Relaxed structures: V2STe2

Shear strain was applied to V2STe2 between [1-100] and [11-20]. The strain is the decrease of the right angle between them, in hundredths of a radian. Indices refer to the conventional cell of the ordered crystal (P-6m2). Only the atoms relaxed in the strained cells.

V2STe2 (P-6m2), +1.8% shear strain between [1-100] and [11-20], spin-polarized, relaxed in PBEsol (VASP):
{"group": "Pm", "cell": {"a": 3.727, "b": 8.705, "c": 3.756, "beta": 119.22}, "sites": [["S", "1b", 0, 0.5, 0.9948], ["Te", "2c", 0.6667, 0.185, 0.3343], ["V", "1a", 0.3333, 0, 0.6701], ["V", "1b", 0.6666, 0.5, 0.3332]]}

V2STe2 (P-6m2), +3.6% shear strain between [1-100] and [11-20], spin-polarized, relaxed in PBEsol (VASP):
{"group": "Pm", "cell": {"a": 3.697, "b": 8.705, "c": 3.756, "beta": 118.44}, "sites": [["S", "1b", 0.0003, 0.5, 0.9896], ["Te", "2c", 0.6666, 0.1849, 0.3354], ["V", "1a", 0.3329, 0, 0.6736], ["V", "1b", 0.667, 0.5, 0.3327]]}

V2STe2 (P-6m2), +5.4% shear strain between [1-100] and [11-20], spin-polarized, relaxed in PBEsol (VASP):
{"group": "Pm", "cell": {"a": 3.668, "b": 8.705, "c": 3.757, "beta": 117.66}, "sites": [["S", "1b", 0.0007, 0.5, 0.9848], ["Te", "2c", 0.6664, 0.1849, 0.3364], ["V", "1a", 0.3324, 0, 0.6769], ["V", "1b", 0.6675, 0.5, 0.332]]}
